Relaxed structures from a DFT study of interstitial H near the interface of orthorhombic Hf0.5Zr0.5O2(100) on amorphous SiO2

They can include metastable forms and reference structures, such as a clean host or a free molecule. Learned potentials proposed many of the starting structures, and made any amorphous part.

A periodic cell (HHf25O174Si37Zr25, net moment 1 μB), relaxed in r2SCAN:
262
Lattice="11.3069 0 0 0.0483 11.343 0 0 0 25.8547" pbc="T T T"
O 2.878 5.991 0.136
O 9.697 7.982 0.065
O 11.233 10.248 0.075
O 6.779 1.014 0.203
O 9.365 1.844 0.212
O 4.916 7.638 0.236
O 0.364 6.782 0.319
O 7.263 8.795 0.262
O 4.873 4.07 0.376
O 2.458 10.955 0.373
Zr 9.141 4.12 0.922
Zr 2.5 1.828 0.999
Hf 1.115 4.992 0.987
Hf 3.575 9.291 1.113
Zr 4.636 5.788 1.288
Zr 11.274 8.565 1.259
Zr 6.836 10.613 1.325
Hf 5.948 2.774 1.372
Hf 10.403 0.594 1.49
Hf 8.211 7.339 1.466
O 4.283 1.593 1.789
O 10.971 3.629 1.78
O 6.591 6.156 1.793
O 8.817 10.752 1.757
O 1.87 8.457 1.891
O 0.931 1.066 2.359
O 7.705 3.3 2.437
O 5.264 10.085 2.415
O 2.063 3.375 2.462
O 9.018 5.515 2.496
O 3.156 5.575 2.632
O 9.883 7.927 2.625
O 4.162 7.899 2.675
O 11.024 10.231 2.721
O 6.486 1.004 2.775
O 0.683 6.138 2.918
O 7.443 8.838 2.904
O 5.268 4.057 2.96
O 3.006 10.753 3.008
O 9.784 1.618 3.115
Zr 0.271 2.859 3.613
Zr 7.111 5.168 3.625
Zr 2.421 7.32 3.64
Zr 4.619 0.503 3.659
Zr 9.256 9.706 3.764
Hf 7.933 1.844 4.048
Hf 3.455 4.084 4.021
Hf 10.273 6.305 4.029
Hf 5.66 8.575 3.984
Hf 1.268 10.876 3.98
O 3.517 1.996 4.455
O 10.361 4.227 4.511
O 5.793 6.545 4.491
O 1.252 8.806 4.501
O 8.114 11.133 4.561
O 0.533 1.278 4.993
O 5.085 10.335 5.047
O 7.305 3.571 5.1
O 2.769 5.815 5.121
O 9.569 8.107 5.092
O 1.694 3.558 5.24
O 8.527 5.816 5.262
O 3.929 8.1 5.274
O 10.73 10.388 5.297
O 6.185 1.304 5.351
O 4.689 4.253 5.727
O 0.211 6.534 5.703
O 6.992 8.818 5.666
O 2.501 11.089 5.707
O 9.191 2.022 5.763
Zr 2.328 1.811 6.29
Zr 9.12 4.078 6.322
Zr 4.594 6.353 6.284
Zr 0.087 8.634 6.288
Zr 6.871 10.9 6.311
Hf 10.377 0.637 6.621
Hf 8.14 7.427 6.61
Hf 3.664 9.689 6.629
Hf 5.88 2.901 6.675
Hf 1.379 5.141 6.662
O 6.449 6.232 7.119
O 1.938 8.577 7.144
O 4.155 1.745 7.191
O 10.971 3.989 7.175
O 8.697 10.846 7.192
O 0.837 1.139 7.591
O 3.155 5.667 7.707
O 9.908 7.962 7.664
O 5.419 10.245 7.676
O 7.645 3.443 7.755
O 11.049 10.227 7.85
O 8.794 5.701 7.873
O 4.294 7.994 7.879
O 6.55 1.17 7.995
O 2.012 3.4 7.95
O 0.764 6.282 8.347
O 7.525 8.579 8.335
O 9.781 1.766 8.437
O 5.253 3.966 8.437
O 3.077 10.835 8.385
Zr 6.957 5.239 8.936
Zr 2.52 7.446 8.893
Zr 9.232 9.754 8.91
Zr 4.763 0.661 8.978
Zr 0.192 2.903 8.964
Hf 10.226 6.441 9.2
Hf 1.233 10.839 9.157
Hf 5.714 8.725 9.306
Hf 7.948 1.95 9.373
Hf 3.435 4.063 9.36
O 5.708 6.63 9.7
O 1.223 8.784 9.666
O 10.321 4.375 9.836
O 3.545 1.99 10.001
O 8.301 11.297 9.992
O 0.653 1.23 10.117
O 2.74 5.847 10.278
O 9.621 8.177 10.257
O 5.168 10.484 10.276
O 7.312 3.726 10.442
O 8.425 6.003 10.427
O 10.729 10.404 10.386
O 1.613 3.567 10.643
O 3.905 8.228 10.564
O 6.202 1.479 10.651
O 11.329 6.571 11.036
O 7.039 8.973 10.957
O 4.672 4.32 11.07
O 2.274 10.854 11.14
O 9.18 2.23 11.167
Zr 2.197 1.574 11.528
Zr 9.059 4.308 11.52
Zr 4.471 6.428 11.471
Zr 0.159 8.693 11.47
Hf 10.011 0.436 11.69
Zr 6.763 10.985 11.702
Hf 1.25 5.291 11.873
Hf 8.258 7.588 11.858
Hf 5.922 3.072 12.131
O 6.405 6.41 12.177
O 1.853 8.253 12.316
Hf 3.378 9.534 12.326
O 10.883 4.021 12.534
O 0.287 1.507 12.629
O 8.488 11.132 12.62
O 3.023 5.835 12.862
O 9.911 8.217 12.908
O 3.494 1.012 12.982
O 8.8 5.841 13.023
O 11.002 10.364 12.972
O 5.191 10.411 13.116
O 6.108 1.295 13.164
O 4.634 7.778 13.206
O 1.913 3.305 13.281
O 7.466 3.841 13.258
Si 0.3 2.899 13.428
O 4.553 3.449 13.603
Si 6.126 7.278 13.591
O 7.31 8.327 13.551
Si 4.814 0.528 13.803
O 0.809 5.883 13.798
Si 10.357 9.315 14.042
Si 7.828 5.187 14.171
O 2.724 9.893 14.193
Si 2.287 6.151 14.349
Si 3.176 3.537 14.402
O 6.506 6.062 14.642
O 0.323 8.75 14.848
O 11.066 2.718 14.89
O 2.897 4.91 15.201
O 2.552 7.47 15.22
Si 1.896 8.957 15.199
O 9.223 9.635 15.152
O 4.773 0.689 15.43
O 2.864 2.369 15.488
O 8.706 5.002 15.512
O 0.377 0.309 15.985
Si 11.083 1.786 16.207
Si 4.104 1.847 16.379
O 9.534 7.375 16.469
O 9.525 1.596 16.597
O 5.056 3.17 16.553
Si 9.232 8.967 16.643
Si 9.423 5.788 16.746
O 1.81 9.575 16.719
O 10.818 5.027 17.072
Si 0.568 10.514 17.158
O 0.56 2.643 17.334
O 7.502 3.087 17.327
O 7.806 9.167 17.441
O 10.471 9.704 17.414
Si 6.043 3.594 17.763
O 3.672 1.408 17.885
Si 8.706 2.178 17.857
Si 11.092 3.82 18.134
O 8.644 5.586 18.134
O 6.101 5.169 18.166
O 0.824 0.015 18.513
O 8.088 0.936 18.671
O 9.74 3.1 18.713
Si 7.089 8.929 18.905
Si 7.343 5.822 19.023
O 5.569 2.753 19.061
O 5.474 9.079 19.188
Si 4.255 1.857 19.347
O 7.317 7.394 19.313
O 0.667 4.338 19.358
O 1.281 6.919 19.697
O 7.804 9.966 19.922
Si 8.45 0.076 19.983
Si 0.321 10.974 19.981
O 4.708 0.54 20.142
O 0.568 9.4 20.087
O 10.075 11.271 20.116
O 3.291 2.671 20.387
O 7.475 5.072 20.442
Si 1.159 5.455 20.383
O 3.093 8.746 20.419
Si 1.557 8.254 20.581
Si 4.701 8.804 20.611
O 2.629 5.113 20.935
O 0.993 0.476 21.145
O 5.083 4.37 21.209
O 7.968 0.911 21.254
O 5.204 7.451 21.349
Si 3.571 3.918 21.421
Si 4.701 0.171 21.721
Si 6.584 4.627 21.711
O 0.175 5.548 21.671
O 5.075 9.945 21.709
O 1.075 7.964 22.105
O 7.221 3.27 22.288
O 3.274 0.438 22.381
Si 7.236 1.673 22.438
Si 1.707 0.642 22.564
O 5.743 1.074 22.558
O 6.491 5.776 22.85
Si 0.451 6.646 22.84
Si 5.461 7.031 22.898
O 3.367 3.654 23.015
O 1.389 2.092 23.246
O 4.075 6.698 23.643
O 1.241 10.865 23.64
O 10.406 6.813 23.698
O 8.09 1.379 23.783
O 6.163 8.225 23.757
O 1.616 6.218 23.854
Si 2.568 2.846 24.164
Si 2.819 6.964 24.668
H 0.298 1.779 24.903
O 3.37 1.727 24.98
O 2.638 8.498 25.164
Si 1.193 10.957 25.231
Si 7.935 1.86 25.295
Si 10.197 6.455 25.285
Si 5.878 8.654 25.273
O 1.874 3.539 25.51
O 10.717 4.804 25.516
O 0.576 1.195 25.628
O 7.447 3.363 25.655
O 5.212 10.085 25.663
O 8.65 5.895 25.786

A periodic cell (HHf25O174Si37Zr25, charge +1), relaxed in HSE06:
262
Lattice="11.3069 0 0 0.0483 11.343 0 0 0 25.8547" pbc="T T T"
O 8.671 5.832 0.071
O 2.917 6.03 0.14
O 11.256 10.147 0.057
O 6.738 1.05 0.182
O 4.953 7.662 0.234
O 9.306 1.863 0.307
O 7.283 8.833 0.265
O 4.892 4.161 0.417
O 0.175 6.411 0.382
O 2.484 10.921 0.355
Zr 2.384 1.792 0.944
Zr 9.111 4.059 1.032
Hf 3.565 9.29 1.084
Zr 11.319 8.446 1.161
Hf 1.438 5.045 1.289
Zr 4.69 5.869 1.305
Zr 6.831 10.685 1.287
Hf 10.463 0.531 1.416
Hf 5.892 2.776 1.354
Hf 8.246 7.385 1.411
O 4.217 1.608 1.783
O 10.984 3.846 1.758
O 8.788 10.724 1.753
O 6.604 6.217 1.879
O 1.879 8.348 1.859
O 0.904 1.062 2.445
O 7.665 3.314 2.437
O 5.32 10.055 2.41
O 2.027 3.333 2.501
O 9.93 7.889 2.549
O 3.104 5.528 2.56
O 8.868 5.594 2.64
O 4.174 7.857 2.68
O 11.043 10.167 2.662
O 6.451 1.011 2.753
O 9.792 1.671 3.044
O 5.276 4.088 2.989
O 0.738 6.174 3.011
O 7.51 8.67 2.972
O 3.003 10.695 2.991
Zr 4.576 0.48 3.612
Zr 0.22 2.826 3.61
Zr 7.061 5.114 3.682
Zr 2.447 7.357 3.691
Zr 9.283 9.673 3.719
Hf 7.943 1.796 4.031
Hf 3.456 4.046 4.047
Hf 10.294 6.292 4.048
Hf 5.675 8.58 3.978
Hf 1.244 10.871 3.977
O 3.549 1.989 4.474
O 10.361 4.234 4.513
O 5.846 6.532 4.486
O 1.28 8.801 4.502
O 8.136 11.097 4.518
O 0.515 1.283 5.008
O 5.079 10.337 5.022
O 7.306 3.55 5.055
O 2.799 5.8 5.084
O 9.585 8.083 5.053
O 1.698 3.539 5.239
O 8.493 5.81 5.249
O 3.958 8.077 5.27
O 10.742 10.37 5.262
O 6.229 1.281 5.353
O 9.196 2.023 5.728
O 4.708 4.256 5.712
O 0.216 6.538 5.717
O 6.984 8.819 5.664
O 2.502 11.098 5.677
Zr 2.314 1.793 6.294
Zr 9.111 4.067 6.322
Zr 4.589 6.342 6.306
Zr 0.081 8.628 6.291
Zr 6.869 10.877 6.298
Hf 10.368 0.629 6.618
Hf 8.127 7.423 6.612
Hf 3.656 9.689 6.622
Hf 5.865 2.867 6.681
Hf 1.369 5.126 6.662
O 6.435 6.244 7.115
O 1.928 8.58 7.128
O 4.138 1.752 7.191
O 10.951 3.996 7.167
O 8.688 10.845 7.174
O 0.832 1.132 7.581
O 9.903 7.957 7.638
O 7.633 3.435 7.717
O 3.146 5.67 7.673
O 5.413 10.242 7.65
O 11.036 10.221 7.827
O 1.99 3.4 7.942
O 8.775 5.693 7.854
O 4.276 7.988 7.863
O 6.524 1.166 7.992
O 0.766 6.277 8.335
O 7.527 8.585 8.314
O 9.778 1.774 8.401
O 5.25 3.971 8.415
O 3.073 10.836 8.356
Zr 6.947 5.222 8.93
Zr 2.507 7.436 8.887
Zr 9.228 9.743 8.898
Zr 4.752 0.645 8.975
Zr 0.184 2.89 8.959
Hf 10.222 6.42 9.19
Hf 1.23 10.825 9.154
Hf 5.711 8.712 9.296
Hf 7.943 1.93 9.366
Hf 3.432 4.034 9.364
O 1.221 8.775 9.649
O 5.717 6.621 9.679
O 10.326 4.362 9.826
O 3.548 1.975 9.997
O 8.319 11.289 9.968
O 0.647 1.224 10.095
O 2.743 5.833 10.246
O 9.612 8.164 10.226
O 5.171 10.476 10.247
O 7.315 3.713 10.41
O 8.426 5.979 10.406
O 10.727 10.386 10.365
O 3.901 8.207 10.535
O 6.208 1.46 10.64
O 1.619 3.548 10.628
O 7.039 8.977 10.928
O 4.676 4.32 11.044
O 11.326 6.565 11.01
O 9.177 2.224 11.135
O 2.277 10.858 11.111
Zr 4.46 6.417 11.446
Zr 2.18 1.558 11.521
Zr 9.047 4.291 11.505
Zr 0.134 8.675 11.451
Hf 9.993 0.421 11.67
Zr 6.739 10.975 11.698
Hf 8.24 7.574 11.836
Hf 1.237 5.275 11.859
Hf 5.908 3.06 12.126
O 6.386 6.411 12.146
O 1.827 8.255 12.279
Hf 3.356 9.517 12.325
O 10.869 4.005 12.513
O 0.278 1.499 12.597
O 8.456 11.146 12.591
O 3.01 5.836 12.829
O 9.894 8.206 12.879
O 10.966 10.345 12.941
O 3.466 1.003 12.969
O 8.78 5.827 12.991
O 6.078 1.285 13.146
O 5.168 10.415 13.09
O 7.454 3.839 13.227
O 4.619 7.772 13.166
O 1.891 3.293 13.274
Si 0.28 2.882 13.413
O 7.29 8.321 13.514
O 4.525 3.434 13.568
Si 6.109 7.274 13.561
Si 4.785 0.525 13.795
O 0.807 5.868 13.769
Si 10.335 9.298 14.024
Si 7.81 5.186 14.148
O 2.704 9.876 14.175
Si 2.28 6.145 14.323
Si 3.162 3.526 14.389
O 6.484 6.057 14.602
O 0.307 8.738 14.814
O 11.019 2.682 14.858
O 9.206 9.62 15.132
O 2.897 4.909 15.169
O 2.533 7.463 15.193
Si 1.872 8.948 15.187
O 4.746 0.684 15.418
O 2.859 2.37 15.48
O 8.678 5.017 15.492
O 0.342 0.312 15.989
Si 11.042 1.785 16.202
Si 4.092 1.844 16.38
O 5.053 3.157 16.538
O 9.503 7.379 16.458
O 9.491 1.605 16.607
Si 9.212 8.969 16.633
Si 9.389 5.796 16.736
O 1.781 9.574 16.696
O 10.783 5.039 17.057
Si 0.545 10.515 17.154
O 0.528 2.661 17.302
O 7.477 3.087 17.354
O 7.792 9.181 17.433
O 10.454 9.7 17.395
Si 6.015 3.6 17.76
O 3.655 1.421 17.887
Si 8.689 2.188 17.877
Si 11.072 3.836 18.115
O 6.069 5.18 18.139
O 8.607 5.594 18.118
O 0.81 0.009 18.508
O 8.089 0.955 18.71
O 9.731 3.118 18.709
Si 7.085 8.946 18.901
Si 7.303 5.833 19.002
O 5.516 2.791 19.063
O 5.477 9.124 19.199
O 0.662 4.356 19.325
O 7.282 7.404 19.288
Si 4.216 1.883 19.356
O 1.269 6.933 19.671
O 7.824 9.963 19.917
Si 8.461 0.074 20.005
Si 0.325 10.977 19.986
O 0.561 9.402 20.075
O 10.083 11.28 20.132
O 4.674 0.577 20.163
Si 1.167 5.466 20.347
O 3.253 2.691 20.401
O 7.417 5.082 20.421
O 3.092 8.743 20.395
Si 1.558 8.261 20.553
Si 4.692 8.841 20.609
O 2.64 5.142 20.89
O 1.013 0.456 21.15
O 7.98 0.883 21.292
O 5.055 4.339 21.289
Si 3.526 3.931 21.441
O 5.209 7.494 21.353
Si 4.671 0.21 21.741
Si 6.57 4.625 21.711
O 0.202 5.546 21.654
O 5.024 9.979 21.72
O 1.088 7.968 22.083
O 7.239 3.276 22.273
O 3.263 0.502 22.425
Si 7.241 1.68 22.443
Si 1.681 0.67 22.586
O 5.747 1.087 22.565
O 6.497 5.793 22.838
Si 0.46 6.659 22.805
Si 5.476 7.051 22.883
O 3.245 3.727 23.034
O 1.327 2.123 23.221
O 4.09 6.727 23.64
O 10.406 6.798 23.662
O 1.245 10.891 23.668
O 8.086 1.412 23.805
O 6.189 8.231 23.76
O 1.596 6.252 23.868
Si 2.423 2.909 24.166
Si 2.829 6.965 24.644
H 11.118 4.122 24.819
O 3.278 1.835 25.002
O 10.278 4.548 25.027
Si 10.13 6.331 25.202
O 2.624 8.473 25.187
Si 7.928 1.899 25.305
Si 5.901 8.682 25.261
Si 1.158 11.021 25.255
O 1.734 3.632 25.522
O 7.42 3.384 25.694
O 5.225 10.099 25.661
O 0.572 1.138 25.777
O 9.718 7.906 25.831

A periodic cell (HHf25O174Si37Zr25, charge +1), relaxed in HSE06:
262
Lattice="11.3069 0 0 0.0483 11.343 0 0 0 25.8547" pbc="T T T"
O 0.612 1.061 0.009
O 8.65 5.854 0.058
O 2.962 6.007 0.097
O 11.255 10.078 0.1
O 6.754 1.047 0.201
O 5.043 7.628 0.186
O 7.337 8.859 0.224
O 9.329 1.853 0.289
O 5.006 4.216 0.348
O 2.512 10.782 0.287
O 0.2 6.406 0.358
Hf 3.618 9.124 0.905
Zr 9.108 4.082 1.006
Hf 1.438 4.955 1.175
Zr 11.312 8.384 1.233
Zr 2.463 1.377 1.262
Hf 5.936 2.822 1.314
Zr 4.701 5.845 1.313
Zr 6.798 10.665 1.315
Hf 10.418 0.509 1.413
Hf 8.231 7.402 1.398
O 10.969 3.889 1.775
O 1.918 8.447 1.829
O 8.765 10.726 1.77
O 4.342 1.697 1.867
O 6.604 6.256 1.9
O 7.651 3.352 2.421
O 5.208 10.101 2.398
O 0.761 1.076 2.501
O 2.02 3.262 2.499
O 3.041 5.505 2.508
O 8.864 5.608 2.632
O 4.177 7.825 2.626
O 9.855 7.915 2.57
O 11.021 10.16 2.699
O 6.521 0.985 2.77
O 5.258 4.173 2.948
O 7.444 8.767 2.918
O 2.918 11.17 2.916
O 9.748 1.711 3.036
O 0.696 6.319 2.953
Zr 0.192 2.858 3.602
Zr 2.421 7.362 3.645
Zr 4.664 0.572 3.674
Zr 7.057 5.145 3.678
Zr 9.252 9.701 3.727
Hf 7.954 1.825 4.034
Hf 3.437 4.068 4.021
Hf 10.28 6.32 4.04
Hf 5.641 8.606 3.956
Hf 1.208 10.92 4.012
O 3.599 2.061 4.535
O 10.357 4.275 4.518
O 5.854 6.576 4.486
O 1.327 8.855 4.491
O 8.15 11.136 4.56
O 0.497 1.317 5.031
O 7.296 3.57 5.048
O 2.791 5.824 5.048
O 5.06 10.352 5.013
O 9.579 8.106 5.053
O 1.684 3.569 5.231
O 8.48 5.837 5.249
O 3.947 8.102 5.248
O 6.195 1.296 5.348
O 10.735 10.391 5.282
O 6.987 8.852 5.638
O 9.194 2.057 5.74
O 4.713 4.302 5.697
O 0.225 6.574 5.698
O 2.502 11.131 5.676
Zr 2.308 1.831 6.298
Zr 9.101 4.096 6.326
Zr 4.582 6.368 6.285
Zr 0.076 8.649 6.289
Zr 6.867 10.893 6.305
Hf 10.358 0.656 6.633
Hf 8.114 7.45 6.607
Hf 3.643 9.707 6.617
Hf 5.843 2.899 6.676
Hf 1.36 5.153 6.652
O 6.423 6.276 7.116
O 1.919 8.605 7.127
O 4.125 1.786 7.212
O 10.943 4.026 7.169
O 8.677 10.874 7.192
O 0.827 1.154 7.59
O 9.896 7.978 7.633
O 5.401 10.262 7.643
O 7.616 3.459 7.71
O 3.132 5.699 7.651
O 11.028 10.242 7.834
O 1.982 3.425 7.939
O 8.765 5.716 7.852
O 4.266 8.011 7.858
O 6.515 1.188 7.99
O 0.757 6.301 8.326
O 7.516 8.613 8.304
O 9.771 1.799 8.408
O 5.237 3.999 8.409
O 3.066 10.855 8.356
Zr 6.938 5.243 8.926
Zr 2.502 7.451 8.882
Zr 9.223 9.76 8.902
Zr 4.745 0.662 8.974
Zr 0.181 2.909 8.961
Hf 10.215 6.436 9.187
Hf 1.224 10.842 9.156
Hf 5.701 8.728 9.294
Hf 7.932 1.947 9.366
Hf 3.426 4.045 9.367
O 1.216 8.789 9.647
O 5.709 6.64 9.681
O 10.319 4.379 9.825
O 3.543 1.991 10.005
O 8.315 11.307 9.976
O 0.643 1.241 10.097
O 2.739 5.846 10.24
O 9.606 8.177 10.223
O 5.168 10.491 10.242
O 7.307 3.728 10.403
O 8.418 5.994 10.404
O 10.72 10.401 10.368
O 3.895 8.222 10.537
O 6.201 1.474 10.644
O 1.613 3.564 10.63
O 7.034 8.989 10.924
O 4.67 4.331 11.047
O 11.322 6.578 11.005
O 9.166 2.238 11.139
O 2.267 10.867 11.115
Zr 4.453 6.431 11.448
Zr 0.129 8.688 11.448
Zr 2.172 1.567 11.526
Zr 9.039 4.303 11.501
Hf 9.979 0.432 11.674
Zr 6.73 10.985 11.699
Hf 8.232 7.584 11.835
Hf 1.23 5.289 11.861
Hf 5.897 3.066 12.13
O 6.38 6.417 12.147
O 1.818 8.26 12.278
Hf 3.344 9.525 12.33
O 10.866 4.016 12.509
O 0.268 1.508 12.595
O 8.445 11.157 12.597
O 3.004 5.844 12.83
O 9.891 8.208 12.873
O 10.956 10.351 12.943
O 3.452 0.999 12.975
O 8.775 5.833 12.989
O 5.16 10.415 13.087
O 6.062 1.289 13.152
O 7.448 3.845 13.223
O 4.614 7.775 13.172
O 1.887 3.292 13.281
Si 0.273 2.892 13.411
O 7.284 8.328 13.511
O 4.517 3.435 13.573
Si 6.105 7.277 13.564
Si 4.772 0.521 13.8
O 0.803 5.87 13.774
Si 10.331 9.298 14.022
Si 7.81 5.187 14.148
O 2.697 9.877 14.183
Si 2.277 6.147 14.329
Si 3.156 3.522 14.399
O 6.489 6.063 14.605
O 0.302 8.739 14.814
O 11.008 2.688 14.853
O 9.196 9.602 15.127
O 2.894 4.909 15.173
O 2.526 7.465 15.201
Si 1.864 8.951 15.197
O 4.721 0.657 15.424
O 2.857 2.368 15.493
O 8.684 4.997 15.485
O 0.333 0.308 15.976
Si 11.044 1.786 16.193
Si 4.076 1.813 16.398
O 9.511 7.358 16.459
O 9.497 1.613 16.608
O 5.067 3.099 16.559
Si 9.209 8.947 16.626
Si 9.394 5.773 16.734
O 1.766 9.581 16.705
O 10.792 5.029 17.069
Si 0.524 10.521 17.154
O 0.546 2.658 17.284
O 7.477 3.02 17.435
O 7.786 9.145 17.419
O 10.438 9.696 17.389
Si 6.007 3.538 17.797
O 3.63 1.393 17.907
Si 8.726 2.153 17.916
Si 11.1 3.822 18.119
O 6.049 5.126 18.131
O 8.593 5.55 18.099
O 0.749 0.044 18.501
O 8.202 0.882 18.741
O 9.768 3.098 18.729
Si 7.106 8.899 18.895
Si 7.288 5.78 18.983
O 5.487 2.74 19.101
O 5.508 9.116 19.207
O 0.713 4.328 19.32
O 7.271 7.35 19.267
Si 4.181 1.838 19.391
O 1.378 6.876 19.667
O 7.89 9.879 19.912
O 0.652 9.36 19.953
Si 0.367 10.931 19.992
Si 8.567 11.333 20.041
O 4.612 0.52 20.198
O 10.132 11.187 20.266
O 7.394 5.003 20.386
Si 1.202 5.426 20.363
O 3.143 8.717 20.43
O 3.235 2.639 20.452
Si 1.608 8.228 20.525
Si 4.742 8.814 20.622
O 2.631 5.067 20.994
O 1.112 0.365 21.153
O 7.964 0.783 21.305
O 5.272 7.453 21.33
O 5.053 4.259 21.375
Si 3.519 3.848 21.532
O 0.172 5.564 21.614
Si 6.591 4.549 21.704
O 5.081 9.941 21.743
Si 4.672 0.162 21.779
O 1.057 7.986 22.037
O 7.293 3.21 22.247
Si 7.255 1.619 22.444
O 3.292 0.408 22.544
Si 1.701 0.585 22.626
O 5.745 1.07 22.573
O 6.586 5.743 22.805
Si 0.453 6.669 22.77
Si 5.552 6.985 22.849
O 3.239 3.59 23.11
O 1.322 2.009 23.288
O 4.173 6.615 23.595
O 10.424 6.817 23.66
O 6.256 8.18 23.717
O 1.201 10.807 23.682
O 8.094 1.346 23.808
O 1.632 6.242 23.775
Si 2.316 2.891 24.269
Si 2.89 6.869 24.554
H 11.149 4.18 24.875
O 10.262 4.569 25.019
O 2.737 8.395 25.061
Si 10.134 6.334 25.194
Si 5.981 8.664 25.204
Si 7.948 1.869 25.297
O 3.136 1.968 25.308
O 1.487 3.85 25.31
Si 1.128 10.958 25.267
O 5.267 10.066 25.605
O 7.463 3.369 25.65
O 9.74 7.896 25.851
